Relaxed structures from a DFT study of a vacancy of O in free-standing monolayer SnO

They can include metastable forms and reference structures, such as a clean host or a free molecule. Learned potentials proposed many of the starting structures, and made any amorphous part.

A slab (O49Sn50, charge +2), relaxed in r2SCAN+rVV10:
99
Lattice="18.7767 0 0 0 18.7767 0 0 0 18" pbc="T T F"
Sn 16.838 1.827 7.649
Sn 1.938 1.927 7.651
Sn 12.996 1.791 7.803
Sn 5.781 1.964 7.808
Sn 5.642 5.589 7.81
Sn 9.499 5.647 7.804
Sn 13.227 5.552 7.828
Sn 5.613 9.274 7.817
Sn 1.874 9.36 7.777
Sn 9.437 9.35 7.846
Sn 13.212 9.422 7.828
Sn 16.81 9.473 7.786
Sn 1.97 13.063 7.789
Sn 5.565 13.112 7.831
Sn 9.335 13.182 7.847
Sn 16.907 13.173 7.778
Sn 13.162 13.257 7.816
Sn 9.277 16.886 7.805
Sn 13.133 16.94 7.809
Sn 5.55 16.984 7.834
Sn 9.389 1.879 7.877
Sn 1.684 5.607 7.868
Sn 16.944 5.604 7.87
Sn 1.833 16.931 7.875
Sn 17.093 16.923 7.87
O 15.019 1.766 8.717
O 3.756 1.989 8.721
O 3.526 5.48 8.947
O 7.57 5.64 8.882
O 13.306 7.436 8.946
O 16.85 7.529 8.897
O 18.704 9.446 8.893
O 5.608 11.165 8.943
O 13.168 11.368 8.944
O 0.076 13.088 8.896
O 1.929 15.005 8.902
O 11.206 16.89 8.882
O 15.25 17.05 8.947
O 5.623 0.133 9.02
O 17.246 0.241 8.986
O 1.635 0.349 9.017
O 17.139 3.408 9.012
O 1.528 3.513 8.985
O 13.155 3.625 9.011
O 9.47 3.804 9.013
O 11.393 5.619 9.004
O 1.746 7.499 8.983
O 3.739 9.262 8.996
O 7.502 9.28 8.984
O 11.372 9.383 9.014
O 1.927 11.187 8.988
O 9.386 11.265 9
O 16.853 11.348 8.988
O 7.403 13.15 9.019
O 11.27 13.25 8.983
O 15.038 13.269 8.993
O 17.031 15.032 8.987
O 5.472 15.1 8.95
O 7.385 16.917 9.008
O 9.31 18.73 9.013
O 11.211 1.804 9.106
O 7.569 1.953 9.108
O 5.65 3.805 9.103
O 15.174 5.406 9.05
O 5.556 7.348 9.052
O 9.489 7.487 9.057
O 15.015 9.45 9.117
O 3.764 13.086 9.121
O 9.286 15.046 9.057
O 13.219 15.181 9.052
O 3.603 17.13 9.055
O 13.126 18.726 9.098
O 18.664 5.634 9.28
O 0.111 16.899 9.283
Sn 15.051 0.045 10.126
Sn 3.73 0.195 10.134
Sn 15.046 3.563 10.128
Sn 3.724 3.711 10.129
Sn 0.002 11.266 10.124
Sn 7.484 0.007 10.225
Sn 7.594 3.847 10.214
Sn 11.297 3.751 10.221
Sn 3.672 7.426 10.17
Sn 7.542 7.443 10.171
Sn 11.38 7.493 10.182
Sn 15.065 7.521 10.189
Sn 18.691 7.659 10.194
Sn 3.77 11.155 10.197
Sn 7.472 11.215 10.154
Sn 11.302 11.316 10.153
Sn 15.008 11.378 10.196
Sn 0.087 14.874 10.197
Sn 3.713 15.013 10.194
Sn 7.397 15.041 10.186
Sn 11.232 15.088 10.171
Sn 15.104 15.104 10.17
Sn 11.185 18.687 10.213
Sn 18.725 3.816 10.348
Sn 0.048 18.718 10.351

A slab (O49Sn50), relaxed in r2SCAN+rVV10:
99
Lattice="18.7767 0 0 0 18.7767 0 0 0 18" pbc="T T F"
Sn 5.684 1.817 7.739
Sn 9.547 1.743 7.752
Sn 13.263 1.83 7.796
Sn 1.696 1.996 7.783
Sn 5.753 5.502 7.775
Sn 1.891 5.595 7.808
Sn 9.446 5.595 7.78
Sn 13.047 5.755 7.81
Sn 16.797 5.771 7.835
Sn 5.663 9.348 7.835
Sn 9.271 9.499 7.822
Sn 13.046 9.509 7.846
Sn 9.277 13.256 7.825
Sn 9.445 16.844 7.782
Sn 13.308 16.757 7.831
Sn 5.504 17.011 7.8
Sn 16.935 1.999 7.887
Sn 2 9.261 7.878
Sn 16.963 9.346 7.889
Sn 17.05 13.005 7.906
Sn 1.921 13.089 7.897
Sn 13.204 13.096 7.858
Sn 5.499 13.252 7.851
Sn 16.98 16.829 7.901
Sn 1.717 16.992 7.874
O 3.709 1.905 8.776
O 7.469 16.946 8.838
O 16.885 0.036 8.946
O 7.645 1.747 8.86
O 9.523 3.628 8.878
O 13.118 3.795 8.858
O 3.868 5.484 8.91
O 18.74 5.658 8.888
O 5.75 7.372 8.92
O 9.343 7.546 8.873
O 14.985 9.433 8.933
O 5.584 11.307 8.914
O 11.221 13.189 8.902
O 11.397 16.773 8.915
O 13.289 18.652 8.93
O 1.651 0.224 8.999
O 11.411 1.753 8.982
O 5.756 3.61 8.972
O 1.827 3.76 9.048
O 16.712 3.944 8.999
O 7.633 5.499 8.991
O 14.853 5.809 9.004
O 12.979 7.68 9.005
O 0.131 9.254 9.021
O 11.096 9.553 9.001
O 2.011 11.14 9.014
O 9.216 11.43 8.998
O 15.149 13.018 9.004
O 7.338 13.318 9.005
O 17.042 14.893 9.035
O 1.833 15.06 8.953
O 5.453 15.209 9.001
O 3.559 17.098 9.001
O 9.521 18.652 8.988
O 5.595 0.052 9.05
O 15.002 1.914 9.121
O 11.228 5.671 9.068
O 2.002 7.368 9.066
O 16.865 7.547 9.145
O 3.883 9.257 9.09
O 7.46 9.422 9.1
O 17.029 11.137 9.131
O 13.101 11.31 9.132
O 0.137 13.013 9.138
O 13.272 14.897 9.08
O 9.346 15.074 9.081
O 15.162 16.775 9.087
O 3.719 13.19 9.163
O 18.75 16.94 9.216
Sn 3.661 0.163 10.125
Sn 7.648 3.605 10.096
Sn 3.816 3.67 10.097
Sn 11.317 3.695 10.115
Sn 18.65 3.717 10.116
Sn 7.553 7.442 10.142
Sn 7.569 18.741 10.104
Sn 11.4 18.658 10.124
Sn 18.651 0.181 10.211
Sn 14.891 3.86 10.17
Sn 3.894 7.342 10.168
Sn 0.051 7.399 10.206
Sn 11.145 7.607 10.159
Sn 14.905 7.615 10.196
Sn 3.817 11.212 10.219
Sn 15.057 11.212 10.222
Sn 7.397 11.372 10.177
Sn 11.147 11.379 10.179
Sn 15.145 14.895 10.225
Sn 11.301 14.99 10.165
Sn 3.65 15.154 10.202
Sn 7.405 15.162 10.152
Sn 15.059 18.755 10.191
Sn 0.141 11.115 10.251
Sn 0.063 14.971 10.261

A slab (O49Sn50), relaxed in r2SCAN+rVV10:
99
Lattice="18.7767 0 0 0 18.7767 0 0 0 18" pbc="T T F"
Sn 9.381 1.899 7.748
Sn 1.758 1.856 7.826
Sn 5.611 1.886 7.758
Sn 13.163 1.89 7.753
Sn 17.022 1.856 7.821
Sn 5.588 5.643 7.799
Sn 13.185 5.636 7.798
Sn 9.387 5.653 7.771
Sn 5.603 9.387 7.847
Sn 9.391 9.371 7.821
Sn 13.176 9.383 7.848
Sn 5.627 13.133 7.843
Sn 9.393 13.124 7.819
Sn 13.15 13.136 7.847
Sn 5.63 16.892 7.797
Sn 9.386 16.896 7.776
Sn 13.146 16.896 7.795
Sn 1.826 5.648 7.867
Sn 16.955 5.646 7.864
Sn 1.857 9.411 7.893
Sn 16.912 9.409 7.897
Sn 1.874 13.154 7.892
Sn 16.896 13.154 7.894
Sn 1.859 16.873 7.853
Sn 16.919 16.876 7.852
O 5.642 0.013 8.939
O 9.384 0.017 8.92
O 13.134 0.02 8.936
O 3.747 1.875 8.93
O 7.508 1.898 8.927
O 11.26 1.899 8.917
O 15.034 1.877 8.92
O 9.383 3.776 8.931
O 7.492 5.642 8.931
O 11.28 5.636 8.933
O 1.874 0 9
O 16.906 0.004 8.998
O 1.837 3.715 8.994
O 16.947 3.713 8.989
O 5.617 3.76 8.951
O 13.157 3.755 8.955
O 3.711 5.613 9.006
O 15.066 5.606 8.999
O 1.857 7.521 9.048
O 5.597 7.495 9.004
O 9.389 7.498 8.99
O 13.179 7.487 9.003
O 16.917 7.516 9.048
O 7.498 9.368 8.993
O 11.282 9.364 8.995
O 9.392 11.24 8.996
O 5.63 11.26 9.026
O 13.147 11.259 9.025
O 7.52 13.131 9.001
O 11.262 13.135 9.009
O 3.766 13.151 9.047
O 5.644 15.024 8.992
O 9.39 15.022 8.962
O 13.133 15.032 8.991
O 0 16.9 9.037
O 3.765 16.909 8.995
O 7.516 16.905 8.96
O 11.259 16.91 8.956
O 15.011 16.916 8.995
O 0.001 5.625 9.105
O 3.743 9.393 9.055
O 15.03 9.388 9.063
O 18.773 9.412 9.087
O 1.875 11.287 9.074
O 16.894 11.286 9.077
O 15.006 13.154 9.054
O 18.773 13.166 9.068
O 1.887 15.03 9.065
O 16.885 15.033 9.064
Sn 3.784 0.026 10.139
Sn 7.519 0.024 10.109
Sn 11.254 0.028 10.104
Sn 14.992 0.032 10.134
Sn 3.758 3.714 10.142
Sn 15.023 3.712 10.137
Sn 7.507 3.764 10.107
Sn 11.262 3.758 10.106
Sn 0.001 0.116 10.157
Sn 0.002 3.625 10.181
Sn 3.743 7.493 10.202
Sn 7.5 7.486 10.153
Sn 11.277 7.482 10.153
Sn 15.031 7.484 10.202
Sn 7.518 11.25 10.176
Sn 11.263 11.248 10.179
Sn 3.766 11.274 10.225
Sn 15.005 11.274 10.23
Sn 3.784 15.044 10.199
Sn 7.525 15.031 10.152
Sn 11.253 15.039 10.153
Sn 14.991 15.051 10.201
Sn 18.775 15.058 10.238
Sn -0.001 7.508 10.252
Sn 18.774 11.294 10.252

A slab (O49Sn50, charge +1, net moment 1 μB), relaxed in r2SCAN+rVV10:
99
Lattice="18.7767 0 0 0 18.7767 0 0 0 18" pbc="T T F"
Sn 5.744 1.834 7.738
Sn 1.816 1.918 7.663
Sn 9.517 1.782 7.792
Sn 13.164 1.825 7.785
Sn 5.696 5.498 7.766
Sn 1.817 5.614 7.816
Sn 9.447 5.599 7.779
Sn 13.102 5.72 7.819
Sn 5.64 9.336 7.835
Sn 9.298 9.45 7.837
Sn 9.294 13.239 7.848
Sn 9.43 16.853 7.789
Sn 5.528 17.012 7.806
Sn 16.902 1.93 7.867
Sn 16.867 5.745 7.889
Sn 1.998 9.319 7.866
Sn 16.93 9.38 7.885
Sn 13.084 9.474 7.864
Sn 16.996 13.034 7.902
Sn 1.944 13.089 7.887
Sn 13.202 13.126 7.884
Sn 5.526 13.241 7.856
Sn 13.282 16.798 7.855
Sn 1.714 16.96 7.9
Sn 17.006 16.856 7.964
O 3.715 1.885 8.682
O 7.634 1.793 8.929
O 1.706 3.629 8.942
O 9.504 3.677 8.928
O 13.137 3.765 8.895
O 3.729 5.443 8.892
O 7.589 5.511 8.94
O 5.665 7.33 8.936
O 9.357 7.511 8.925
O 5.598 11.29 8.912
O 11.238 13.197 8.949
O 11.369 16.798 8.929
O 7.468 16.95 8.862
O 1.586 0.284 9
O 11.363 1.784 9.03
O 15.018 1.882 8.97
O 5.703 3.629 9.001
O 16.839 3.818 9.01
O 11.268 5.659 9.036
O 14.962 5.716 9.028
O 1.953 7.428 9.035
O 13.061 7.609 9.024
O 0.106 9.329 8.993
O 14.996 9.417 8.998
O 11.149 9.494 9.016
O 2.016 11.177 9.039
O 9.243 11.381 9.007
O 7.353 13.299 9.031
O 1.843 15.041 8.972
O 5.456 15.222 9.007
O 3.536 17.128 9.009
O 9.489 18.673 8.999
O 13.239 18.689 8.976
O 5.608 0.067 9.057
O 16.999 0.11 9.067
O 18.761 5.651 9.093
O 16.9 7.557 9.135
O 3.867 9.274 9.111
O 7.444 9.368 9.083
O 16.981 11.178 9.125
O 13.117 11.304 9.117
O 0.111 13.023 9.085
O 15.122 13.067 9.058
O 17.031 14.929 9.054
O 13.279 14.967 9.101
O 9.345 15.074 9.09
O 15.189 16.875 9.121
O 3.748 13.192 9.17
O 0.006 16.918 9.326
Sn 3.681 0.175 10.114
Sn 3.759 3.643 10.059
Sn 7.622 3.664 10.128
Sn 7.521 7.416 10.143
Sn 7.567 18.744 10.141
Sn 15.038 0.021 10.209
Sn 11.31 3.728 10.15
Sn 14.93 3.792 10.153
Sn 18.704 3.752 10.176
Sn 3.835 7.354 10.169
Sn 0.057 7.523 10.246
Sn 11.187 7.565 10.175
Sn 14.948 7.582 10.223
Sn 0.116 11.157 10.24
Sn 3.833 11.223 10.238
Sn 7.407 11.333 10.18
Sn 11.174 11.347 10.193
Sn 11.287 15.012 10.192
Sn 3.67 15.135 10.218
Sn 7.415 15.153 10.172
Sn 11.352 18.669 10.162
Sn 18.727 0.05 10.337
Sn 15.043 11.23 10.253
Sn 0.067 14.904 10.289
Sn 15.133 14.937 10.26

A slab (O49Sn50, charge +1, net moment 1 μB), relaxed in HSE06:
99
Lattice="18.8887 0 0 0 18.8887 0 0 0 18" pbc="T T F"
Sn 1.809 1.954 7.674
Sn 5.771 1.841 7.753
Sn 9.611 1.774 7.796
Sn 13.298 1.834 7.806
Sn 5.747 5.499 7.774
Sn 1.832 5.649 7.825
Sn 9.517 5.617 7.789
Sn 13.144 5.808 7.833
Sn 9.308 9.53 7.846
Sn 9.495 16.967 7.812
Sn 5.546 17.155 7.819
Sn 16.962 1.97 7.929
Sn 16.917 5.854 7.907
Sn 2.038 9.355 7.89
Sn 5.684 9.386 7.851
Sn 17.04 9.442 7.921
Sn 13.112 9.577 7.884
Sn 17.12 13.082 7.933
Sn 1.974 13.156 7.906
Sn 13.256 13.19 7.911
Sn 5.543 13.351 7.872
Sn 9.308 13.352 7.865
Sn 13.375 16.858 7.88
Sn 1.698 17.073 7.911
Sn 17.094 16.908 7.989
O 3.706 1.908 8.673
O 7.503 17.091 8.85
O 7.698 1.788 8.899
O 1.676 3.666 8.949
O 9.602 3.661 8.924
O 13.225 3.817 8.863
O 3.764 5.446 8.876
O 7.663 5.497 8.938
O 5.725 7.332 8.926
O 9.392 7.557 8.894
O 5.63 11.373 8.889
O 11.256 13.284 8.947
O 11.46 16.885 8.941
O 1.521 0.332 8.999
O 11.49 1.771 9.016
O 5.745 3.622 9.021
O 16.849 3.953 9.002
O 14.98 5.855 9.034
O 13.064 7.731 9.033
O 0.144 9.37 9.005
O 15.06 9.508 8.976
O 11.138 9.604 9.021
O 2.073 11.223 9.045
O 9.226 11.491 8.998
O 15.22 13.11 9.046
O 1.853 15.139 8.957
O 5.456 15.373 9.01
O 3.511 17.28 9.006
O 9.579 18.784 9.021
O 13.369 18.765 8.965
O 5.619 0.092 9.084
O 17.058 0.07 9.053
O 15.11 1.911 9.061
O 11.324 5.705 9.068
O 18.856 5.719 9.07
O 1.999 7.454 9.052
O 3.932 9.305 9.132
O 7.469 9.422 9.116
O 0.153 13.07 9.102
O 7.352 13.434 9.053
O 13.349 15.008 9.132
O 17.158 14.969 9.083
O 9.379 15.196 9.109
O 15.284 16.901 9.149
O 16.986 7.644 9.194
O 17.111 11.225 9.168
O 13.152 11.388 9.167
O 3.777 13.291 9.193
O 18.885 17.009 9.345
Sn 3.78 3.663 10.049
Sn 3.674 0.199 10.108
Sn 7.693 3.657 10.113
Sn 11.404 3.74 10.132
Sn 18.76 3.826 10.142
Sn 7.571 7.44 10.129
Sn 7.621 18.872 10.131
Sn 14.985 3.886 10.157
Sn 3.886 7.375 10.162
Sn 11.206 7.643 10.169
Sn 14.988 7.689 10.226
Sn 3.878 11.287 10.234
Sn 7.42 11.423 10.178
Sn 11.182 11.441 10.195
Sn 11.338 15.097 10.196
Sn 3.675 15.249 10.21
Sn 7.435 15.289 10.169
Sn 11.46 18.776 10.152
Sn 15.136 18.871 10.221
Sn 18.793 0.029 10.326
Sn 0.069 7.567 10.251
Sn 0.151 11.206 10.25
Sn 15.124 11.295 10.256
Sn 0.087 14.973 10.29
Sn 15.222 14.978 10.269

A slab (O49Sn50), relaxed in HSE06:
99
Lattice="18.8887 0 0 0 18.8887 0 0 0 18" pbc="T T F"
Sn 13.162 1.986 7.739
Sn 9.335 2.073 7.742
Sn 17.152 1.713 7.824
Sn 5.618 1.95 7.777
Sn 13.393 5.602 7.817
Sn 5.464 5.778 7.834
Sn 9.4 5.78 7.78
Sn 9.516 9.307 7.831
Sn 9.536 13.029 7.832
Sn 5.765 13.095 7.846
Sn 13.183 13.201 7.838
Sn 2.023 16.903 7.828
Sn 5.841 16.889 7.792
Sn 9.421 17.009 7.778
Sn 16.927 17.032 7.816
Sn 13.043 17.071 7.772
Sn 1.838 1.693 7.887
Sn 17.186 5.551 7.91
Sn 1.776 5.656 7.926
Sn 13.42 9.342 7.863
Sn 5.527 9.466 7.874
Sn 17.026 9.517 7.915
Sn 1.743 9.586 7.92
Sn 1.846 13.337 7.89
Sn 16.91 13.392 7.885
O 9.359 0.145 8.815
O 15.111 1.863 8.802
O 11.41 5.699 8.819
O 9.493 15.007 8.835
O 0.024 17.012 8.813
O 5.789 18.875 8.822
O 13.041 0.145 8.892
O 11.207 2.083 8.88
O 5.543 3.897 8.945
O 7.405 5.822 8.868
O 17.112 7.515 8.947
O 11.531 9.254 8.936
O 7.51 9.356 8.879
O 3.826 13.233 8.934
O 13.044 15.158 8.9
O 14.885 17.096 8.917
O 3.844 1.83 9.041
O 7.484 2.059 8.966
O 17.232 3.5 9.018
O 1.842 3.621 8.976
O 13.27 3.784 9.043
O 9.343 3.984 8.966
O 15.36 5.47 9.027
O 13.481 7.402 9.024
O 1.728 7.636 8.987
O 9.57 11.077 9.041
O 13.314 11.261 8.958
O 16.936 11.504 9.002
O 7.714 12.996 9.012
O 18.789 13.442 9.025
O 5.89 14.945 8.97
O 4.038 16.854 8.963
O 11.196 17.087 9.033
O 2.121 18.678 9.047
O 3.577 5.696 9.097
O 9.469 7.529 9.118
O 5.441 7.632 9.07
O 3.59 9.562 9.071
O 5.652 11.278 9.113
O 1.767 11.524 9.086
O 11.352 13.08 9.082
O 15.002 13.348 9.051
O 1.961 15.16 9.143
O 16.856 15.29 9.093
O 7.66 16.959 9.067
O 16.932 18.819 9.078
O 15.242 9.42 9.168
O 18.802 9.597 9.176
O 0.032 5.57 9.287
Sn 0.09 0.005 10.084
Sn 7.576 0.079 10.074
Sn 14.962 0.053 10.081
Sn 11.197 0.157 10.063
Sn 15.196 3.613 10.128
Sn 7.454 3.93 10.096
Sn 11.292 3.881 10.087
Sn 11.458 7.454 10.133
Sn 7.469 7.573 10.143
Sn 7.701 14.991 10.133
Sn 11.265 15.101 10.124
Sn 3.985 18.792 10.13
Sn 0.094 3.58 10.241
Sn 3.739 3.723 10.168
Sn 15.284 7.446 10.204
Sn 3.598 7.625 10.219
Sn 7.619 11.17 10.171
Sn 11.442 11.165 10.165
Sn 3.719 11.422 10.212
Sn 15.109 11.402 10.207
Sn 18.791 11.541 10.236
Sn 3.942 15.058 10.165
Sn 14.932 15.248 10.151
Sn 18.854 15.296 10.185
Sn 18.858 7.603 10.261

A slab (O49Sn50, charge -1, net moment 1 μB), relaxed in r2SCAN+rVV10:
99
Lattice="18.7767 0 0 0 18.7767 0 0 0 18" pbc="T T F"
Sn 1.622 1.907 7.684
Sn 17.035 1.91 7.816
Sn 1.814 5.619 7.787
Sn 16.877 5.759 7.827
Sn 5.729 9.298 7.838
Sn 2.037 9.383 7.804
Sn 16.879 9.445 7.813
Sn 16.911 13.034 7.82
Sn 2.022 13.083 7.81
Sn 5.677 13.244 7.844
Sn 1.766 16.934 7.834
Sn 9.501 1.834 7.902
Sn 5.553 1.869 7.865
Sn 13.353 1.856 7.889
Sn 5.6 5.439 7.861
Sn 9.442 5.487 7.874
Sn 13.185 5.648 7.883
Sn 9.305 9.319 7.873
Sn 12.99 9.435 7.856
Sn 13.042 13.13 7.861
Sn 9.299 13.28 7.874
Sn 16.951 16.803 7.875
Sn 13.277 16.87 7.892
Sn 9.427 17.012 7.869
Sn 5.516 17.079 7.866
O 18.755 5.922 8.808
O 3.586 1.897 8.876
O 0.096 9.42 8.854
O 14.901 9.494 8.91
O 5.771 11.273 8.876
O 9.254 11.315 8.916
O 0.11 13.023 8.887
O 14.954 13.022 8.925
O 1.977 14.948 8.927
O 7.465 17.068 8.936
O 1.593 0.128 8.964
O 7.551 1.842 8.971
O 11.435 1.828 9.043
O 1.619 3.703 8.959
O 13.27 3.759 9.031
O 16.939 3.87 8.958
O 7.532 5.434 8.984
O 3.682 5.486 9.003
O 5.662 7.32 8.964
O 9.363 7.365 9.002
O 2.024 7.545 8.959
O 13.06 7.58 9.02
O 3.948 9.351 9.04
O 2.064 11.218 9.03
O 16.899 14.811 9.037
O 5.565 15.213 8.985
O 18.769 16.669 8.98
O 11.371 16.934 8.997
O 3.591 17.053 9.048
O 16.989 18.74 8.961
O 9.482 0.016 9.144
O 9.497 3.652 9.115
O 11.326 5.569 9.065
O 15.014 5.748 9.09
O 16.826 7.683 9.055
O 7.508 9.272 9.139
O 11.093 9.383 9.092
O 16.915 11.229 9.094
O 12.944 11.287 9.071
O 3.897 13.14 9.064
O 11.127 13.224 9.055
O 7.468 13.316 9.114
O 13.156 14.969 9.055
O 9.351 15.198 9.068
O 15.128 16.79 9.123
O 13.33 18.732 9.058
O 5.526 0.099 9.154
O 15.147 1.889 9.16
O 5.58 3.636 9.152
Sn 0.046 7.574 10.104
Sn 0.104 11.216 10.13
Sn 0.062 14.896 10.136
Sn 3.535 0.131 10.174
Sn 7.495 0.056 10.216
Sn 7.528 3.642 10.222
Sn 3.568 3.659 10.162
Sn 11.398 3.693 10.229
Sn 15.12 3.805 10.224
Sn 7.502 7.33 10.186
Sn 3.803 7.416 10.159
Sn 11.218 7.467 10.211
Sn 14.972 7.632 10.187
Sn 3.918 11.24 10.173
Sn 7.489 11.292 10.177
Sn 11.098 11.304 10.199
Sn 14.951 11.253 10.171
Sn 15.057 14.889 10.203
Sn 3.731 15.093 10.173
Sn 11.26 15.092 10.209
Sn 7.448 15.22 10.19
Sn 11.416 18.767 10.225
Sn 15.173 18.755 10.24
Sn 18.685 0.257 10.316
Sn 18.67 3.535 10.278

A slab (O49Sn50, charge -1, net moment 1 μB), relaxed in HSE06:
99
Lattice="18.8887 0 0 0 18.8887 0 0 0 18" pbc="T T F"
Sn 1.611 1.916 7.688
Sn 17.123 1.913 7.841
Sn 1.802 5.656 7.81
Sn 5.769 9.344 7.843
Sn 2.069 9.461 7.804
Sn 16.976 9.528 7.817
Sn 16.996 13.112 7.815
Sn 2.064 13.168 7.802
Sn 5.735 13.334 7.848
Sn 1.778 17.034 7.83
Sn 5.567 1.889 7.872
Sn 9.572 1.862 7.909
Sn 13.464 1.876 7.899
Sn 5.603 5.452 7.87
Sn 9.505 5.505 7.875
Sn 13.291 5.695 7.897
Sn 16.982 5.817 7.856
Sn 9.345 9.352 7.881
Sn 13.047 9.498 7.865
Sn 13.077 13.202 7.868
Sn 9.337 13.368 7.887
Sn 17.026 16.875 7.879
Sn 13.346 16.966 7.905
Sn 9.489 17.145 7.878
Sn 5.55 17.214 7.874
O 18.864 6.013 8.82
O 0.114 9.513 8.835
O 0.127 13.108 8.845
O 3.576 1.909 8.851
O 2.05 7.618 8.94
O 14.974 9.582 8.89
O 5.835 11.34 8.851
O 9.282 11.371 8.897
O 15.007 13.084 8.896
O 2.026 15.032 8.905
O 18.876 16.701 8.915
O 7.513 17.214 8.929
O 1.564 0.135 8.965
O 7.6 1.871 8.955
O 11.531 1.858 9.03
O 1.578 3.703 8.968
O 13.388 3.792 9.028
O 17.04 3.911 8.961
O 7.563 5.441 8.951
O 3.665 5.5 9.019
O 11.419 5.599 9.048
O 5.675 7.333 8.962
O 9.413 7.372 9.004
O 13.137 7.645 9.023
O 3.995 9.418 9.039
O 2.106 11.304 9.028
O 16.976 14.867 9.049
O 5.607 15.341 8.973
O 11.444 17.054 9.01
O 3.604 17.182 9.045
O 13.425 18.85 9.049
O 17.071 18.808 8.96
O 9.555 0.047 9.145
O 9.569 3.68 9.123
O 15.116 5.817 9.115
O 16.927 7.782 9.066
O 7.545 9.291 9.142
O 11.127 9.424 9.092
O 17.015 11.316 9.091
O 12.975 11.353 9.076
O 3.962 13.225 9.056
O 11.147 13.303 9.073
O 7.513 13.418 9.132
O 13.199 15.042 9.05
O 9.399 15.323 9.056
O 15.193 16.857 9.132
O 5.55 0.129 9.16
O 15.258 1.897 9.182
O 5.587 3.648 9.16
Sn 3.819 7.465 10.145
Sn 0.053 7.672 10.09
Sn 0.117 11.31 10.1
Sn 15.022 11.332 10.148
Sn 0.068 14.966 10.099
Sn 11.499 0.013 10.212
Sn 3.535 0.143 10.159
Sn 7.54 0.087 10.201
Sn 3.558 3.669 10.153
Sn 7.565 3.664 10.201
Sn 11.489 3.724 10.212
Sn 15.225 3.836 10.224
Sn 7.536 7.34 10.166
Sn 11.282 7.5 10.196
Sn 15.061 7.713 10.181
Sn 3.967 11.319 10.154
Sn 7.532 11.352 10.16
Sn 11.129 11.362 10.189
Sn 15.119 14.953 10.189
Sn 3.768 15.194 10.15
Sn 11.307 15.191 10.201
Sn 7.493 15.345 10.174
Sn 15.26 18.851 10.234
Sn 18.764 0.281 10.312
Sn 18.753 3.533 10.297

A slab (O49Sn50, charge -2), relaxed in r2SCAN+rVV10:
99
Lattice="18.7767 0 0 0 18.7767 0 0 0 18" pbc="T T F"
Sn 1.465 1.955 7.569
Sn 17.061 1.958 7.663
Sn 1.837 5.491 7.714
Sn 2.026 9.266 7.72
Sn 16.922 9.347 7.72
Sn 16.99 13.038 7.719
Sn 1.961 13.129 7.727
Sn 16.837 5.604 7.763
Sn 5.661 9.306 7.806
Sn 13.054 9.454 7.815
Sn 13.182 13.143 7.823
Sn 5.53 13.284 7.813
Sn 16.98 17.043 7.845
Sn 1.7 17.138 7.805
Sn 5.712 5.426 7.873
Sn 9.441 5.576 7.901
Sn 13.093 5.662 7.892
Sn 9.289 9.446 7.857
Sn 9.291 13.272 7.873
Sn 9.434 16.873 7.905
Sn 13.306 16.85 7.907
Sn 5.505 17.084 7.882
Sn 5.655 1.848 7.958
Sn 9.528 1.767 7.976
Sn 13.261 1.844 7.999
O 18.738 5.833 8.649
O 0.117 9.307 8.771
O 5.608 11.304 8.831
O 16.974 14.889 8.828
O 1.881 15.053 8.786
O 3.759 5.422 8.905
O 5.69 7.335 8.945
O 2.028 7.407 8.879
O 16.827 7.575 8.946
O 14.969 9.448 8.855
O 2.031 11.164 8.85
O 0.118 13.016 8.857
O 15.107 13.019 8.887
O 11.238 13.205 8.936
O 16.981 0.217 9.028
O 1.561 0.309 9
O 3.797 1.914 8.997
O 1.638 3.649 8.979
O 16.902 3.74 9.008
O 14.974 5.708 9.011
O 9.347 7.562 8.977
O 13.052 7.615 9.01
O 3.884 9.282 9.016
O 11.144 9.505 9.003
O 16.989 11.16 8.952
O 13.083 11.308 9.036
O 9.24 11.397 9.005
O 7.343 13.309 9.014
O 5.449 15.225 8.999
O 11.364 16.774 9.002
O 7.484 16.934 8.956
O 18.738 16.853 9
O 3.521 17.142 8.992
O 7.641 1.779 9.122
O 9.513 3.671 9.055
O 13.112 3.848 9.06
O 7.637 5.537 9.094
O 11.223 5.692 9.142
O 7.435 9.394 9.079
O 3.742 13.187 9.05
O 13.294 14.95 9.066
O 15.221 16.862 9.091
O 13.256 18.615 9.119
O 9.504 18.651 9.144
O 5.609 0.008 9.214
O 11.375 1.776 9.226
O 5.752 3.687 9.18
O 9.344 15.048 9.162
O 14.803 1.909 9.424
Sn 0.039 7.429 10.014
Sn 0.128 11.148 10.018
Sn 0.038 14.996 10.04
Sn 3.79 7.338 10.098
Sn 15.011 7.588 10.119
Sn 3.794 11.227 10.098
Sn 15.078 11.227 10.098
Sn 7.373 11.351 10.138
Sn 15.221 14.924 10.126
Sn 3.585 15.165 10.115
Sn 3.515 0.177 10.19
Sn 3.597 3.666 10.157
Sn 7.506 7.449 10.182
Sn 11.205 7.598 10.194
Sn 11.197 11.356 10.155
Sn 11.333 14.99 10.204
Sn 7.376 15.14 10.193
Sn 15.154 0.012 10.305
Sn 7.619 3.669 10.274
Sn 11.329 3.741 10.281
Sn 15.054 3.826 10.265
Sn 11.397 18.643 10.281
Sn 7.536 18.717 10.267
Sn 18.689 0.392 10.431
Sn 18.685 3.572 10.355
